Relaxed structures from a DFT study of Mg on Ga's site at the perfect basal screw dislocation in GaN (P63mc)

They can include metastable forms and reference structures, such as a clean host or a free molecule. Learned potentials proposed many of the starting structures, and made any amorphous part.

The defect in the dipole's cell (Ga287MgN288, charge -1), relaxed in r2SCAN:
576
Lattice="16.6421 -15.5336 1.5917 16.5744 15.5336 -1.592 0 0 12.7345" pbc="T T T"
N 23.268 7.447 -0.692
Ga 10.365 8.08 -0.622
N 12.207 7.447 -0.472
Ga 21.431 8.091 -0.521
N 21.435 10.046 -0.497
Ga 12.21 10.667 -0.482
N 21.43 4.875 -0.417
Ga 12.219 5.498 -0.417
N 17.736 7.459 -0.41
Ga 15.896 8.091 -0.399
N 15.899 10.041 -0.4
Ga 17.737 10.68 -0.397
Ga 21.411 2.915 -0.27
N 15.902 4.866 -0.316
Ga 17.74 5.507 -0.329
N 17.735 12.631 -0.321
Ga 15.894 13.266 -0.294
N 12.203 2.262 -0.184
N 17.723 2.279 -0.142
Ga 15.894 2.916 -0.149
N 15.922 -0.317 0.138
Ga 17.753 0.331 0.114
N 21.451 -0.322 0.199
Ga 12.24 0.317 0.18
N 3.861 2.274 0.209
Ga 29.741 2.91 0.198
N 17.767 -2.903 0.324
Ga 15.931 -2.266 0.298
Ga 23.274 0.324 0.296
N 12.245 -2.918 0.389
Ga 21.468 -2.271 0.415
N 10.429 -0.325 0.377
N 26.012 2.242 0.363
Ga 10.413 -2.27 0.531
N 23.3 -2.907 0.65
Ga 7.609 2.903 0.563
N 7.612 4.851 0.613
Ga 26.05 5.482 0.623
N 10.405 -5.498 0.652
Ga 23.31 -4.851 0.663
N 27.016 -5.508 0.95
Ga 6.701 -4.85 0.935
Ga 24.202 8.083 0.878
N 6.69 -2.893 0.963
Ga 24.218 2.887 0.998
N 24.219 4.845 0.967
Ga 9.443 5.489 0.967
N 9.431 7.438 0.956
Ga 27.025 -2.275 1.074
N 20.5 7.461 1.085
Ga 13.133 8.086 1.127
N 13.138 10.033 1.116
Ga 20.504 10.678 1.111
N 28.861 -2.922 1.211
Ga 4.854 -2.272 1.174
N 27.054 -0.334 1.247
N 9.392 2.247 1.244
N 13.145 4.859 1.199
Ga 20.503 5.507 1.176
N 14.973 7.453 1.193
Ga 18.661 8.093 1.174
N 18.663 10.045 1.186
Ga 14.974 10.675 1.194
Ga 6.644 0.349 1.317
N 18.663 4.874 1.268
Ga 14.981 5.503 1.263
N 14.976 12.624 1.282
Ga 18.658 13.267 1.278
N 4.838 -0.32 1.391
Ga 28.852 0.316 1.425
N 20.471 2.275 1.371
Ga 13.135 2.912 1.397
Ga 18.651 2.92 1.425
N 32.537 -0.318 1.461
Ga 1.147 0.328 1.483
N 14.966 2.271 1.458
N 15.004 -13.263 1.727
N 18.686 -0.314 1.728
Ga 14.999 0.323 1.711
Ga 20.518 0.338 1.739
Ga 18.679 -12.612 1.753
N 13.173 -0.323 1.788
N 28.817 2.263 1.782
Ga 4.794 2.926 1.841
N 18.699 -10.662 1.912
Ga 15.015 -10.031 1.921
N 15.007 -2.909 1.906
Ga 18.696 -2.264 1.906
Ga 26.982 2.902 1.95
N 13.182 -10.674 1.987
Ga 20.535 -10.021 2
N 15.01 -8.081 1.992
Ga 18.696 -7.437 2.009
N 18.698 -5.489 1.999
Ga 15.011 -4.858 1.993
N 20.53 -2.902 2.011
Ga 13.171 -2.272 1.954
Ga 9.445 0.318 1.96
N 6.589 2.241 2.026
N 20.535 -8.074 2.097
Ga 13.169 -7.449 2.06
N 13.172 -5.499 2.074
Ga 20.541 -4.851 2.073
N 24.299 -0.318 2.065
N 9.465 -8.093 2.231
N 9.463 -2.906 2.164
Ga 24.249 -2.256 2.249
N 26.997 4.852 2.177
Ga 6.663 5.49 2.195
Ga 24.236 -7.449 2.306
N 24.243 -5.5 2.278
Ga 9.472 -4.858 2.256
N 7.635 -5.493 2.505
Ga 26.08 -4.859 2.526
Ga 7.64 -2.257 2.544
N 23.269 7.442 2.489
N 26.075 -2.914 2.624
N 10.387 4.849 2.599
Ga 23.273 5.481 2.57
Ga 10.364 8.083 2.562
N 23.2 2.24 2.734
N 12.205 7.448 2.711
Ga 21.432 8.088 2.662
N 21.436 10.044 2.686
Ga 12.207 10.67 2.702
N 3.922 -2.902 2.765
Ga 29.777 -2.271 2.83
N 7.687 -0.313 2.757
Ga 26.05 0.314 2.84
Ga 10.377 2.906 2.833
N 21.428 4.877 2.768
Ga 12.218 5.499 2.767
N 17.736 7.459 2.773
Ga 15.896 8.091 2.784
N 15.899 10.041 2.784
Ga 17.738 10.68 2.786
Ga 21.407 2.921 2.924
N 15.903 4.866 2.868
Ga 17.741 5.507 2.854
N 17.735 12.631 2.862
Ga 15.895 13.266 2.889
N 2.079 -0.316 3.049
N 29.788 -0.323 3.002
Ga 3.902 0.339 3.032
N 12.202 2.262 2.999
N 17.722 2.276 3.04
Ga 15.893 2.915 3.034
Ga 31.608 0.322 3.073
N 17.759 -13.259 3.323
Ga 15.925 -12.619 3.333
N 15.927 -0.317 3.318
Ga 17.761 0.329 3.294
N 21.443 -0.318 3.387
Ga 12.239 0.317 3.363
N 3.861 2.274 3.393
Ga 29.742 2.91 3.383
N 15.94 -10.669 3.499
Ga 17.774 -10.025 3.51
N 17.768 -2.902 3.506
Ga 15.931 -2.266 3.481
Ga 23.254 0.348 3.496
N 26.003 2.25 3.539
N 21.464 -10.659 3.593
Ga 12.251 -10.036 3.602
N 17.773 -8.076 3.593
Ga 15.933 -7.442 3.584
N 15.935 -5.493 3.586
Ga 17.775 -4.851 3.582
N 12.245 -2.919 3.572
Ga 21.464 -2.267 3.604
N 10.428 -0.325 3.56
N 12.241 -8.084 3.659
Ga 21.466 -7.44 3.704
N 21.469 -5.491 3.682
Ga 12.245 -4.867 3.671
Ga 10.413 -2.269 3.714
Ga 7.609 2.903 3.747
Ga 10.399 -7.454 3.809
N 10.405 -5.499 3.834
Ga 23.309 -4.846 3.847
N 23.297 -2.897 3.826
N 7.612 4.851 3.796
Ga 26.051 5.487 3.808
N 23.302 -8.093 3.876
N 27.012 -5.502 4.132
Ga 6.7 -4.849 4.118
N 6.69 -2.893 4.146
N 9.43 7.44 4.139
Ga 24.202 8.085 4.06
Ga 24.212 2.9 4.207
N 24.22 4.856 4.152
Ga 9.443 5.49 4.15
Ga 27.016 -2.265 4.258
N 20.499 7.462 4.268
Ga 13.132 8.088 4.31
N 13.137 10.035 4.298
Ga 20.504 10.679 4.294
N 28.853 -2.918 4.394
Ga 4.854 -2.272 4.357
N 27.033 -0.324 4.424
N 9.392 2.246 4.427
N 13.144 4.859 4.382
Ga 14.98 5.503 4.446
Ga 20.501 5.509 4.362
N 14.973 7.453 4.376
Ga 18.661 8.094 4.357
N 18.663 10.046 4.369
Ga 14.973 10.676 4.378
Ga 6.645 0.349 4.501
N 18.661 4.874 4.452
N 14.975 12.625 4.465
Ga 18.658 13.267 4.461
N 4.839 -0.32 4.574
N 32.541 -0.318 4.644
Ga 28.841 0.317 4.609
N 14.965 2.271 4.64
N 20.466 2.276 4.556
Ga 13.134 2.912 4.581
Ga 18.647 2.92 4.611
Ga 1.149 0.328 4.667
N 15.005 -13.263 4.911
Ga 18.679 -12.612 4.937
N 18.683 -0.314 4.911
Ga 14.998 0.322 4.891
Ga 20.516 0.339 4.937
N 13.172 -0.323 4.969
N 28.814 2.264 4.965
Ga 4.794 2.926 5.024
N 18.699 -10.662 5.096
Ga 15.015 -10.031 5.104
N 15.007 -2.909 5.088
Ga 13.171 -2.272 5.136
Ga 18.694 -2.263 5.091
Ga 9.445 0.318 5.144
Ga 26.979 2.902 5.135
N 13.182 -10.673 5.17
Ga 20.535 -10.021 5.183
N 15.01 -8.08 5.176
Ga 13.169 -7.448 5.243
Ga 18.696 -7.437 5.193
N 18.698 -5.489 5.182
Ga 15.011 -4.858 5.176
N 20.527 -2.902 5.194
N 24.279 -0.306 5.218
N 6.59 2.241 5.209
N 20.534 -8.075 5.28
N 13.172 -5.499 5.257
Ga 20.54 -4.85 5.258
N 9.463 -2.906 5.348
N 9.465 -8.089 5.415
Ga 9.473 -4.857 5.439
Ga 24.241 -2.245 5.433
N 26.998 4.854 5.359
Ga 6.663 5.49 5.378
Ga 24.235 -7.446 5.49
N 24.242 -5.496 5.46
N 7.635 -5.491 5.687
Ga 26.077 -4.852 5.71
Ga 7.64 -2.257 5.728
N 23.266 7.454 5.671
Ga 10.363 8.086 5.745
N 26.068 -2.906 5.807
N 10.387 4.849 5.782
Ga 23.27 5.496 5.751
Ga 21.43 8.093 5.844
N 3.922 -2.901 5.948
N 7.687 -0.313 5.94
N 23.202 2.247 5.91
N 12.205 7.449 5.895
N 21.435 10.048 5.869
Ga 12.206 10.672 5.885
Ga 29.776 -2.27 6.013
Ga 26.032 0.315 6.036
Ga 10.377 2.907 6.017
N 21.427 4.881 5.951
Ga 12.218 5.5 5.95
Ga 17.738 5.508 6.038
N 17.735 7.46 5.956
Ga 15.896 8.092 5.967
N 15.899 10.042 5.967
Ga 17.737 10.68 5.969
N 17.735 12.631 6.045
Ga 21.407 2.92 6.109
N 15.9 4.866 6.05
Ga 15.895 13.267 6.072
N 2.08 -0.316 6.232
N 29.79 -0.322 6.179
Ga 3.902 0.339 6.215
N 12.202 2.262 6.182
N 17.717 2.277 6.222
Ga 15.891 2.915 6.218
Ga 31.609 0.323 6.253
N 17.759 -13.259 6.507
Ga 15.926 -12.618 6.517
N 15.92 -0.317 6.499
Ga 12.24 0.316 6.547
Ga 17.753 0.329 6.475
N 21.445 -0.314 6.57
N 3.861 2.274 6.576
Ga 29.741 2.912 6.565
N 15.94 -10.668 6.683
Ga 17.774 -10.025 6.694
N 17.765 -2.904 6.688
Ga 15.931 -2.266 6.664
N 10.429 -0.325 6.744
Ga 23.269 0.349 6.708
N 25.996 2.257 6.719
N 21.464 -10.658 6.776
Ga 12.252 -10.035 6.785
N 12.242 -8.082 6.842
N 17.772 -8.077 6.777
Ga 15.932 -7.442 6.768
N 15.934 -5.493 6.769
Ga 17.774 -4.852 6.766
N 12.246 -2.918 6.755
Ga 21.461 -2.262 6.789
Ga 21.466 -7.441 6.887
N 21.469 -5.495 6.864
Ga 12.245 -4.865 6.855
Ga 10.413 -2.27 6.898
Ga 7.609 2.903 6.93
Ga 10.4 -7.45 6.992
N 10.405 -5.496 7.017
Ga 23.307 -4.841 7.03
N 23.291 -2.897 7.005
N 7.612 4.85 6.98
Ga 26.052 5.495 6.989
N 23.302 -8.093 7.06
Ga 24.202 8.084 7.245
N 27.011 -5.499 7.314
Ga 6.701 -4.85 7.302
N 6.691 -2.893 7.33
N 24.225 4.887 7.323
Ga 9.442 5.49 7.333
N 9.429 7.44 7.321
Ga 27.015 -2.259 7.443
Ga 24.194 2.931 7.387
N 20.497 7.468 7.45
Ga 4.854 -2.272 7.541
Ga 20.497 5.516 7.542
Ga 13.133 8.087 7.493
Ga 18.659 8.096 7.541
N 13.138 10.034 7.48
Ga 20.504 10.679 7.478
N 28.854 -2.918 7.577
N 27.057 -0.32 7.597
N 9.392 2.246 7.611
N 13.145 4.859 7.565
N 18.658 4.875 7.634
Ga 14.981 5.503 7.63
N 14.973 7.453 7.559
N 18.662 10.048 7.553
Ga 14.974 10.676 7.56
N 14.977 12.625 7.648
Ga 18.658 13.267 7.645
Ga 6.645 0.349 7.685
N 20.459 2.274 7.733
N 4.839 -0.32 7.758
N 32.541 -0.317 7.827
Ga 1.149 0.329 7.85
Ga 28.852 0.32 7.79
N 14.965 2.271 7.825
Ga 13.135 2.912 7.765
Ga 18.647 2.919 7.792
N 15.004 -13.262 8.094
Ga 18.68 -12.612 8.121
N 18.664 -0.315 8.084
Ga 15 0.322 8.076
Ga 20.508 0.328 8.128
N 28.815 2.267 8.148
N 13.173 -0.323 8.154
Ga 4.795 2.926 8.208
N 18.699 -10.662 8.28
Ga 15.015 -10.031 8.288
N 15.008 -2.909 8.272
Ga 13.172 -2.272 8.32
Ga 18.695 -2.261 8.272
N 24.321 -0.31 8.339
Ga 9.446 0.318 8.327
Ga 26.977 2.9 8.312
N 13.182 -10.672 8.353
Ga 20.535 -10.02 8.367
N 15.01 -8.08 8.36
Ga 13.169 -7.448 8.427
Ga 18.696 -7.438 8.376
N 13.172 -5.498 8.441
N 18.696 -5.492 8.366
Ga 15.011 -4.858 8.36
Ga 20.539 -4.853 8.439
N 20.523 -2.914 8.371
N 6.59 2.24 8.393
N 20.535 -8.074 8.464
N 9.463 -2.906 8.531
N 26.996 4.852 8.542
N 9.469 -8.082 8.597
N 24.241 -5.493 8.643
Ga 9.473 -4.858 8.623
Ga 24.239 -2.214 8.606
Ga 6.663 5.49 8.561
Ga 24.234 -7.443 8.674
N 7.635 -5.491 8.871
Ga 26.076 -4.847 8.893
Ga 7.641 -2.258 8.912
Ga 23.269 5.487 8.935
N 23.267 7.451 8.857
Ga 10.365 8.082 8.926
N 26.07 -2.905 8.991
N 23.215 2.337 9.027
N 10.387 4.849 8.965
Ga 21.431 8.09 9.03
N 3.922 -2.901 9.132
N 7.687 -0.313 9.124
N 21.419 4.899 9.132
Ga 12.219 5.499 9.134
N 12.206 7.447 9.078
N 17.736 7.46 9.14
N 21.435 10.046 9.053
Ga 12.208 10.67 9.067
Ga 29.777 -2.27 9.194
Ga 26.021 0.308 9.188
Ga 10.377 2.907 9.2
N 15.902 4.866 9.235
Ga 17.74 5.508 9.221
Ga 15.897 8.091 9.151
N 15.899 10.042 9.151
Ga 17.737 10.681 9.154
N 17.735 12.632 9.229
Ga 21.421 2.934 9.265
Ga 15.895 13.266 9.256
N 2.079 -0.316 9.416
N 29.794 -0.322 9.363
Ga 3.902 0.339 9.399
Ga 31.611 0.323 9.437
N 12.203 2.262 9.366
N 17.72 2.276 9.408
Ga 15.894 2.914 9.402
N 17.759 -13.259 9.69
Ga 15.925 -12.618 9.7
N 15.922 -0.317 9.686
N 21.369 -0.339 9.736
Ga 12.241 0.316 9.731
Ga 17.757 0.326 9.659
Ga 29.74 2.912 9.749
Ga 15.932 -2.266 9.848
N 3.861 2.274 9.76
N 15.94 -10.668 9.867
Ga 17.774 -10.025 9.877
Ga 17.775 -4.851 9.949
N 12.246 -2.918 9.939
N 17.768 -2.902 9.874
N 10.429 -0.325 9.928
Mg 23.259 0.376 9.914
N 26.007 2.249 9.905
N 21.464 -10.659 9.96
Ga 12.25 -10.037 9.969
N 12.242 -8.083 10.026
N 17.772 -8.077 9.961
Ga 15.933 -7.441 9.952
N 15.934 -5.492 9.954
N 21.471 -5.49 10.048
Ga 12.245 -4.865 10.039
Ga 21.452 -2.245 9.963
Ga 21.467 -7.437 10.071
Ga 10.414 -2.27 10.082
Ga 7.609 2.903 10.114
N 23.302 -8.093 10.242
Ga 10.401 -7.449 10.176
N 10.406 -5.496 10.202
Ga 23.309 -4.827 10.21
N 23.299 -2.878 10.196
N 7.612 4.851 10.163
Ga 26.054 5.491 10.175
Ga 24.202 8.082 10.428
N 27.015 -5.505 10.493
Ga 6.7 -4.851 10.486
N 6.69 -2.893 10.514
Ga 24.216 2.92 10.515
N 24.224 4.874 10.521
Ga 9.443 5.49 10.516
N 9.431 7.44 10.505
Ga 27.02 -2.265 10.62
N 20.498 7.466 10.638
Ga 4.854 -2.272 10.725
N 13.145 4.858 10.749
Ga 20.5 5.512 10.728
N 14.974 7.453 10.743
Ga 13.133 8.086 10.677
Ga 18.66 8.095 10.725
N 13.138 10.033 10.664
N 18.662 10.047 10.737
Ga 14.973 10.676 10.744
Ga 20.504 10.678 10.662
N 28.86 -2.92 10.759
N 27.049 -0.325 10.769
N 9.392 2.246 10.795
N 18.66 4.875 10.82
Ga 14.981 5.502 10.813
N 14.976 12.625 10.832
Ga 18.658 13.267 10.829
N 4.838 -0.32 10.942
Ga 6.645 0.349 10.868
N 20.473 2.281 10.913
Ga 13.135 2.911 10.948
N 32.54 -0.318 11.012
Ga 1.149 0.328 11.034
Ga 28.847 0.317 10.966
N 14.966 2.271 11.01
Ga 18.654 2.92 10.974
N 15.004 -13.262 11.278
Ga 18.68 -12.612 11.304
N 13.173 -0.323 11.338
N 18.665 -0.313 11.288
Ga 15 0.322 11.261
Ga 20.503 0.331 11.271
N 28.814 2.264 11.332
Ga 4.794 2.926 11.392
N 13.182 -10.673 11.537
N 18.699 -10.662 11.463
Ga 15.015 -10.031 11.472
Ga 20.535 -10.02 11.55
N 15.01 -8.08 11.544
N 18.698 -5.49 11.55
Ga 15.011 -4.858 11.544
N 15.008 -2.909 11.457
Ga 13.172 -2.272 11.504
Ga 18.696 -2.261 11.458
Ga 9.445 0.318 11.511
Ga 26.976 2.894 11.5
N 20.535 -8.074 11.647
Ga 13.169 -7.449 11.611
Ga 18.696 -7.437 11.56
N 13.172 -5.499 11.625
Ga 20.541 -4.85 11.623
N 20.527 -2.906 11.564
N 6.589 2.241 11.577
N 9.463 -2.906 11.715
N 24.379 -0.356 11.679
N 26.996 4.847 11.728
Ga 6.663 5.49 11.745
N 9.468 -8.086 11.782
N 24.244 -5.495 11.824
Ga 9.472 -4.858 11.807
Ga 24.27 -2.262 11.814
Ga 24.235 -7.445 11.855
N 7.635 -5.492 12.056
Ga 26.086 -4.865 12.076
Ga 7.64 -2.258 12.095
N 10.387 4.849 12.149
Ga 23.272 5.488 12.123
N 26.094 -2.929 12.176
N 3.921 -2.901 12.316
N 7.687 -0.313 12.308
N 23.202 2.222 12.259
Ga 29.777 -2.271 12.378
Ga 26.067 0.287 12.399
Ga 10.377 2.906 12.384
N 29.786 -0.323 12.547
N 2.079 -0.316 12.6
Ga 3.901 0.339 12.583
Ga 31.607 0.322 12.621
N 17.759 -13.259 12.874
Ga 15.925 -12.618 12.884
N 15.94 -10.668 13.05
N 21.464 -10.658 13.144
Ga 17.774 -10.025 13.061
N 17.773 -8.076 13.145
Ga 15.933 -7.442 13.135
N 15.935 -5.493 13.137
Ga 17.775 -4.851 13.132
Ga 12.25 -10.038 13.153
N 12.241 -8.085 13.21
N 21.469 -5.494 13.233
Ga 12.245 -4.866 13.222
Ga 21.466 -7.441 13.254
N 23.303 -8.093 13.426
Ga 10.399 -7.452 13.361
